Relaxed structures from a DFT study of the etch step (*O)3Si(OH) + H2O(g) + H2O(g) → (*O)2Si(OH)2 + *OH + H2O(g) (H2O breaking the Si-O back bond, with a second H2O as the proton's relay) on α-cristobalite SiO2(101) with 4.9 single silanols per nm²

They can include metastable forms and reference structures, such as a clean host or a free molecule. Learned potentials proposed many of the starting structures, and made any amorphous part.

A slab (H18O65Si32), relaxed in r2SCAN+rVV10 with the first 40 atoms held:
115
Lattice="12.8567 0 0 -2.0524 12.6918 0 0 0 22.5" pbc="T T F"
H 7.08 2.814 6
H 3.353 5.987 6
H -0.375 9.16 6
H 8.755 12.333 6
H 1.73 0.184 6.474
H 10.859 3.357 6.474
H 7.132 6.53 6.474
H 3.405 9.703 6.474
O 5.86 1.102 7.332
O 2.133 4.275 7.332
O 11.262 7.448 7.332
O 7.535 10.621 7.332
Si 6.589 2.542 7.355
Si 2.862 5.715 7.355
Si -0.866 8.888 7.355
Si 8.264 12.061 7.355
Si 2.254 0.295 7.843
O 9.267 0.518 7.774
Si 11.383 3.467 7.843
O 5.539 3.691 7.774
Si 7.656 6.64 7.843
O 1.812 6.864 7.774
Si 3.929 9.813 7.843
O 10.941 10.037 7.774
O 0 2.816 7.898
O 9.129 5.989 7.898
O 5.402 9.162 7.898
O 1.675 12.335 7.898
Si 5.232 0.017 8.345
O 2.383 1.84 8.29
Si 1.505 3.19 8.345
O 11.512 5.013 8.29
Si 10.634 6.363 8.345
O 7.785 8.186 8.29
Si 6.907 9.536 8.345
O 4.058 11.358 8.29
O 7.806 2.577 8.414
O 4.078 5.75 8.414
O 0.351 8.923 8.414
O 9.481 12.096 8.414
Si 9.103 1.715 8.857
O 10.404 2.675 8.86
Si 5.379 4.891 8.853
O 6.679 5.847 8.862
Si 1.648 8.064 8.854
O 2.954 9.026 8.874
Si 10.783 11.24 8.853
O -0.771 12.194 8.863
O 5.25 0.674 9.815
O 1.522 3.842 9.817
O 10.638 7.001 9.828
O 6.907 10.163 9.828
O 8.912 1.128 10.349
O 5.196 4.307 10.352
O 1.446 7.5 10.352
O 10.62 10.675 10.358
O -0.004 2.23 11.225
Si 0.818 3.623 11.246
O 5.625 8.327 11.218
Si 4.595 0.497 11.273
O 9.081 5.467 11.293
Si 9.954 6.831 11.276
Si 6.244 9.829 11.259
H 4.184 10.681 11.258
O 1.939 11.683 11.34
O 3.427 1.596 11.521
O -0.175 4.856 11.557
O 9.001 8.093 11.589
O 5.05 10.871 11.636
Si 9.375 1.417 11.876
Si 5.647 4.452 11.9
Si 1.935 7.698 11.886
Si -1.764 10.945 11.886
O 9.568 3.01 12.105
O 3.411 7.082 12.078
O -0.275 10.373 12.144
O 10.827 0.773 12.165
O 7.127 3.853 12.166
O -1.674 12.518 12.224
O 2.065 9.263 12.267
O 5.719 0.778 12.372
Si 12.371 1.18 12.372
O 1.975 3.626 12.382
Si 8.667 4.322 12.367
O 5.737 5.986 12.371
O 11.122 6.813 12.4
Si 4.963 7.398 12.384
O 7.392 10.021 12.379
Si 1.282 10.668 12.436
Si 3.262 2.702 12.704
Si -0.409 5.945 12.735
Si 8.744 9.204 12.744
O 4.594 3.62 12.807
O 0.873 6.932 12.837
O 10.025 10.189 12.841
O 8.305 0.773 12.884
Si 6.833 0.593 13.535
H 4.887 11.097 13.741
O -0.236 1.865 13.83
O 5.1 8.145 13.815
O 8.882 4.882 13.876
O 1.488 11.303 13.915
O 2.887 1.993 14.119
O -0.753 5.194 14.136
H 0.665 1.785 14.175
H 9.788 4.859 14.211
H 5.982 8.225 14.197
O 8.394 8.498 14.165
H -0.365 4.325 14.29
H 2.398 11.327 14.25
O 4.573 11.845 14.263
H 3.387 1.223 14.408
H 6.431 2.586 14.449
H 8.94 7.768 14.468
O 6.541 1.668 14.708

A slab (H18O65Si32), relaxed in r2SCAN+rVV10 with the first 40 atoms held:
115
Lattice="12.8567 0 0 -2.0524 12.6918 0 0 0 22.5" pbc="T T F"
H 7.08 2.814 6
H 3.353 5.987 6
H -0.375 9.16 6
H 8.755 12.333 6
H 1.73 0.184 6.474
H 10.859 3.357 6.474
H 7.132 6.53 6.474
H 3.405 9.703 6.474
O 5.86 1.102 7.332
O 2.133 4.275 7.332
O 11.262 7.448 7.332
O 7.535 10.621 7.332
Si 6.589 2.542 7.355
Si 2.862 5.715 7.355
Si -0.866 8.888 7.355
Si 8.264 12.061 7.355
Si 2.254 0.295 7.843
O 9.267 0.518 7.774
Si 11.383 3.467 7.843
O 5.539 3.691 7.774
Si 7.656 6.64 7.843
O 1.812 6.864 7.774
Si 3.929 9.813 7.843
O 10.941 10.037 7.774
O 0 2.816 7.898
O 9.129 5.989 7.898
O 5.402 9.162 7.898
O 1.675 12.335 7.898
Si 5.232 0.017 8.345
O 2.383 1.84 8.29
Si 1.505 3.19 8.345
O 11.512 5.013 8.29
Si 10.634 6.363 8.345
O 7.785 8.186 8.29
Si 6.907 9.536 8.345
O 4.058 11.358 8.29
O 7.806 2.577 8.414
O 4.078 5.75 8.414
O 0.351 8.923 8.414
O 9.481 12.096 8.414
Si 5.381 4.895 8.847
Si 9.101 1.716 8.857
O 10.405 2.668 8.866
O 6.679 5.853 8.859
Si 1.65 8.064 8.852
O 2.951 9.022 8.86
Si 10.782 11.237 8.854
O -0.774 12.195 8.861
O 5.25 0.642 9.836
O 1.508 3.83 9.826
O 10.643 7.03 9.814
O 6.965 10.179 9.817
O 5.217 4.311 10.339
O 1.461 7.474 10.341
O 8.877 1.121 10.357
O 10.607 10.67 10.356
H 5.317 11.983 10.924
Si 6.221 9.984 11.232
Si 4.531 0.549 11.282
O -0.065 2.276 11.254
Si 0.79 3.651 11.256
O 9.068 5.519 11.26
Si 9.938 6.882 11.252
O 5.426 8.58 11.263
O 5.147 11.184 11.437
O 1.722 11.82 11.381
O 3.488 1.773 11.491
O -0.181 4.91 11.542
O 8.977 8.142 11.552
Si 9.344 1.478 11.881
Si 5.656 4.584 11.873
Si 1.915 7.745 11.874
Si 11.049 10.953 11.892
O 9.539 3.07 12.054
O 10.778 0.814 12.193
O 7.115 3.965 12.187
O 5.779 6.158 12.194
O 3.377 7.13 12.159
O 2.024 9.323 12.166
O -0.345 10.359 12.201
O -1.723 12.536 12.19
O 5.669 0.751 12.395
Si 12.334 1.198 12.38
O 1.916 3.638 12.421
Si 8.661 4.393 12.353
O 11.093 6.861 12.388
Si 4.926 7.514 12.385
O 7.345 10.048 12.396
Si 1.217 10.696 12.44
Si 3.299 2.844 12.705
Si -0.43 6.003 12.713
Si 8.697 9.222 12.731
O 4.548 3.864 12.794
O 0.837 7 12.83
O 9.957 10.229 12.846
O 8.255 0.884 12.908
Si 6.787 0.607 13.537
H 5.033 11.108 13.827
O -0.267 1.835 13.858
O 8.953 4.948 13.853
O 5.141 8.149 13.861
O 1.448 11.21 13.957
O 3.082 2.113 14.138
H 9.885 4.968 14.118
O -0.792 5.25 14.114
O 8.351 8.473 14.133
H 0.616 1.71 14.227
H 6.05 8.205 14.184
H -0.334 4.427 14.314
H 2.359 11.267 14.27
O 4.65 11.859 14.29
H 8.865 7.701 14.386
O 6.348 1.724 14.637
H 3.88 1.847 14.608
H 6.889 1.834 15.421

A slab (H18O65Si32), relaxed in r2SCAN+rVV10 with the first 40 atoms held:
115
Lattice="12.8567 0 0 -2.0524 12.6918 0 0 0 22.5" pbc="T T F"
H 7.08 2.814 6
H 3.353 5.987 6
H -0.375 9.16 6
H 8.755 12.333 6
H 1.73 0.184 6.474
H 10.859 3.357 6.474
H 7.132 6.53 6.474
H 3.405 9.703 6.474
O 5.86 1.102 7.332
O 2.133 4.275 7.332
O 11.262 7.448 7.332
O 7.535 10.621 7.332
Si 6.589 2.542 7.355
Si 2.862 5.715 7.355
Si -0.866 8.888 7.355
Si 8.264 12.061 7.355
Si 2.254 0.294 7.843
O 9.266 0.518 7.774
Si 11.383 3.467 7.843
O 5.539 3.691 7.774
Si 7.656 6.64 7.843
O 1.812 6.864 7.774
Si 3.929 9.813 7.843
O 10.942 10.037 7.774
O 0 2.816 7.898
O 9.129 5.989 7.898
O 5.402 9.162 7.898
O 1.675 12.335 7.898
Si 5.232 0.017 8.345
O 2.383 1.84 8.29
Si 1.505 3.19 8.345
O 11.512 5.013 8.29
Si 10.634 6.363 8.345
O 7.785 8.186 8.29
Si 6.907 9.536 8.345
O 4.058 11.358 8.29
O 7.806 2.577 8.414
O 4.078 5.75 8.414
O 0.351 8.923 8.414
O 9.48 12.096 8.414
Si 5.381 4.895 8.848
Si 9.102 1.714 8.856
O 10.405 2.669 8.865
O 6.679 5.852 8.861
Si 1.65 8.065 8.853
O 2.952 9.021 8.861
Si 10.782 11.238 8.854
O -0.774 12.196 8.861
O 5.246 0.66 9.824
O 1.512 3.842 9.82
O 10.634 7.021 9.818
O 6.956 10.18 9.818
O 5.226 4.308 10.345
O 1.46 7.484 10.346
O 8.885 1.111 10.352
O 10.614 10.673 10.357
H 5.308 11.985 10.987
Si 6.224 9.981 11.24
Si 4.546 0.559 11.277
O -0.051 2.291 11.254
Si 0.798 3.668 11.252
O 9.039 5.543 11.286
Si 9.932 6.893 11.261
O 5.444 8.568 11.275
O 1.757 11.821 11.382
O 3.483 1.765 11.499
O -0.176 4.924 11.539
O 5.135 11.164 11.462
O 8.99 8.166 11.558
Si 9.356 1.483 11.87
Si 5.655 4.576 11.881
Si 1.916 7.752 11.879
Si 11.065 10.968 11.888
O 9.539 3.08 12.011
O 10.793 0.83 12.189
O 7.109 3.955 12.238
O 5.769 6.145 12.211
O 3.378 7.13 12.156
O 2.032 9.328 12.182
O -0.327 10.376 12.195
O -1.707 12.552 12.177
O 5.707 0.789 12.356
Si 12.349 1.211 12.38
O 1.935 3.668 12.407
Si 8.667 4.391 12.362
O 11.091 6.862 12.392
Si 4.926 7.511 12.394
O 7.357 10.059 12.394
Si 1.234 10.708 12.445
Si 3.29 2.837 12.708
Si -0.429 6.009 12.717
Si 8.713 9.248 12.737
O 4.569 3.827 12.815
O 0.836 7.009 12.834
O 9.976 10.25 12.849
O 8.266 0.9 12.9
Si 6.794 0.684 13.545
O -0.248 1.845 13.856
O 8.958 4.897 13.875
O 5.13 8.14 13.873
H 4.933 11.193 13.865
O 1.456 11.236 13.957
O 3.022 2.117 14.138
H 9.886 4.929 14.148
O -0.791 5.253 14.115
O 8.366 8.514 14.146
H 0.635 1.719 14.225
H 6.035 8.211 14.203
H -0.316 4.445 14.335
H 2.364 11.331 14.272
O 4.581 11.961 14.326
H 6.522 2.714 14.416
H 8.964 7.847 14.491
H 3.776 1.765 14.621
O 6.434 1.792 14.674

A slab (H18O65Si32), relaxed in r2SCAN+rVV10 with the first 40 atoms held:
115
Lattice="12.8567 0 0 -2.0524 12.6918 0 0 0 22.5" pbc="T T F"
H 7.08 2.814 6
H 3.353 5.987 6
H -0.375 9.16 6
H 8.755 12.333 6
H 1.73 0.184 6.474
H 10.859 3.357 6.474
H 7.132 6.53 6.474
H 3.405 9.703 6.474
O 5.86 1.102 7.332
O 2.133 4.275 7.332
O 11.262 7.448 7.332
O 7.535 10.621 7.332
Si 6.589 2.542 7.355
Si 2.862 5.715 7.355
Si -0.866 8.888 7.355
Si 8.264 12.061 7.355
Si 2.254 0.295 7.843
O 9.267 0.518 7.774
Si 11.383 3.467 7.843
O 5.539 3.691 7.774
Si 7.656 6.64 7.843
O 1.812 6.864 7.774
Si 3.929 9.813 7.843
O 10.941 10.037 7.774
O 0 2.816 7.898
O 9.129 5.989 7.898
O 5.402 9.162 7.898
O 1.675 12.335 7.898
Si 5.232 0.017 8.345
O 2.383 1.84 8.29
Si 1.505 3.19 8.345
O 11.512 5.013 8.29
Si 10.634 6.363 8.345
O 7.785 8.186 8.29
Si 6.907 9.536 8.345
O 4.058 11.358 8.29
O 7.806 2.577 8.414
O 4.078 5.75 8.414
O 0.351 8.923 8.414
O 9.481 12.096 8.414
O 10.41 2.668 8.846
Si 9.107 1.716 8.858
Si 5.375 4.891 8.855
O 6.676 5.846 8.86
Si 1.645 8.061 8.851
O 2.954 9.014 8.869
Si 10.772 11.241 8.852
O -0.771 12.182 8.864
O 1.595 3.887 9.792
O 10.723 7.048 9.799
O 6.881 10.155 9.842
O 5.266 0.55 9.88
O 1.419 7.462 10.336
O 8.969 1.167 10.372
O 5.173 4.319 10.357
O 10.477 10.729 10.355
O 0.261 2.155 11.179
Si 0.973 3.602 11.24
O 8.968 5.684 11.176
Si 10.009 6.908 11.226
O 5.57 8.337 11.224
O 1.631 11.58 11.21
Si 4.558 0.25 11.3
Si 6.242 9.815 11.277
O 9.17 8.238 11.542
O 3.601 1.506 11.635
O -0.106 4.745 11.588
O 9.801 3.309 11.719
O 5.11 10.893 11.693
Si 9.561 1.704 11.796
Si 5.714 4.439 11.881
Si 1.874 7.648 11.876
Si 10.983 10.927 11.877
O 7.227 3.92 12.005
O -0.473 10.146 12.006
O 10.962 0.949 12.1
O 3.369 7.075 12.076
Si 8.742 4.44 12.191
Si 12.528 1.197 12.347
O 2.163 3.631 12.339
O 1.912 9.202 12.29
Si 1.043 10.562 12.339
O -1.613 12.473 12.259
O 5.721 5.98 12.378
O 11.137 6.714 12.369
Si 4.921 7.367 12.351
O 7.365 9.914 12.428
O 5.625 0.085 12.533
Si 3.404 2.67 12.74
Si -0.407 5.843 12.733
O 4.745 3.562 12.838
O 0.866 6.836 12.846
Si 8.761 9.189 12.776
O 9.913 10.31 12.925
O 8.531 1.548 13.002
Si 4.518 11.563 13.033
H 8.407 0.725 13.508
O 9 4.932 13.722
O -0.074 1.922 13.789
O 5.039 8.119 13.81
O 1.091 11.274 13.803
H 9.911 4.865 14.04
H 4.002 9.637 14.039
O 3.667 10.552 13.987
O 5.741 12.05 14.012
H 0.839 1.887 14.115
O -0.776 5.09 14.13
O 8.464 8.35 14.136
O 2.964 1.98 14.154
H -0.451 4.186 14.233
H 5.929 8.166 14.184
H 3.212 1.054 14.269
H 8.906 7.506 14.271
H 1.918 11.044 14.256
H 5.636 11.831 14.94
